Relaxed crystal structures

La2Al2I (P63/mmc), relaxed in r2SCAN:
{"group": "P6_3/mmc", "cell": {"a": 4.396, "c": 17.82}, "sites": [["La", "4e", 0, 0, 0.1182], ["Al", "4f", "1/3", "2/3", 0.5063], ["I", "2c", "1/3", "2/3", 0.25]]}

La2Os2I (P63/mmc), relaxed in r2SCAN:
{"group": "P6_3/mmc", "cell": {"a": 4.311, "c": 18.163}, "sites": [["La", "4e", 0, 0, 0.1081], ["Os", "4f", "1/3", "2/3", 0.5008], ["I", "2c", "1/3", "2/3", 0.25]]}

La2AsTe (R-3m), no spin, relaxed in r2SCAN:
{"group": "R-3m", "cell": {"a": 4.448, "c": 22.372}, "sites": [["La", "6c", 0, 0, 0.259], ["As", "3a", 0, 0, 0], ["Te", "3b", 0, 0, 0.5]]}

La2GeTe (P63/mmc), relaxed in r2SCAN:
{"group": "P6_3/mmc", "cell": {"a": 4.488, "c": 15.358}, "sites": [["La", "4f", "1/3", "2/3", 0.1093], ["Ge", "2a", 0, 0, 0], ["Te", "2d", "1/3", "2/3", 0.75]]}

La4AsTe3 (P63/mmc), relaxed in r2SCAN:
{"group": "P6_3/mmc", "cell": {"a": 4.484, "c": 30.535}, "sites": [["La", "4f", "1/3", "2/3", 0.0541], ["La", "4e", 0, 0, 0.1834], ["As", "2a", 0, 0, 0], ["Te", "4f", "1/3", "2/3", 0.6202], ["Te", "2c", "1/3", "2/3", 0.25]]}

La5Sb2As2Te (P63/mmc), relaxed in r2SCAN:
{"group": "P6_3/mmc", "cell": {"a": 4.512, "c": 37.412}, "sites": [["La", "2a", 0, 0, 0], ["Sb", "4f", "1/3", "2/3", 0.0518], ["La", "4f", "1/3", "2/3", 0.6026], ["As", "4e", 0, 0, 0.1511], ["La", "4f", "1/3", "2/3", 0.193], ["Te", "2d", "1/3", "2/3", 0.75]]}

La5Sb2As2Te (P63/mmc), no spin, relaxed in r2SCAN:
{"group": "P6_3/mmc", "cell": {"a": 4.51, "c": 37.456}, "sites": [["La", "2a", 0, 0, 0], ["As", "4f", "1/3", "2/3", 0.0467], ["La", "4f", "1/3", "2/3", 0.5911], ["Sb", "4e", 0, 0, 0.145], ["La", "4f", "1/3", "2/3", 0.1931], ["Te", "2d", "1/3", "2/3", 0.75]]}

La3AsTe2 (P63/mmc), relaxed in r2SCAN:
{"group": "P6_3/mmc", "cell": {"a": 4.456, "c": 22.809}, "sites": [["As", "2a", 0, 0, 0], ["La", "4f", "1/3", "2/3", 0.0732], ["Te", "4f", "1/3", "2/3", 0.6623], ["La", "2b", 0, 0, 0.25]]}

LaSb (P63/mmc), no spin, relaxed in r2SCAN:
{"group": "P6_3/mmc", "cell": {"a": 4.612, "c": 22.998}, "sites": [["Sb", "2a", 0, 0, 0], ["La", "4f", "1/3", "2/3", 0.0827], ["Sb", "4f", "1/3", "2/3", 0.665], ["La", "2b", 0, 0, 0.25]]}
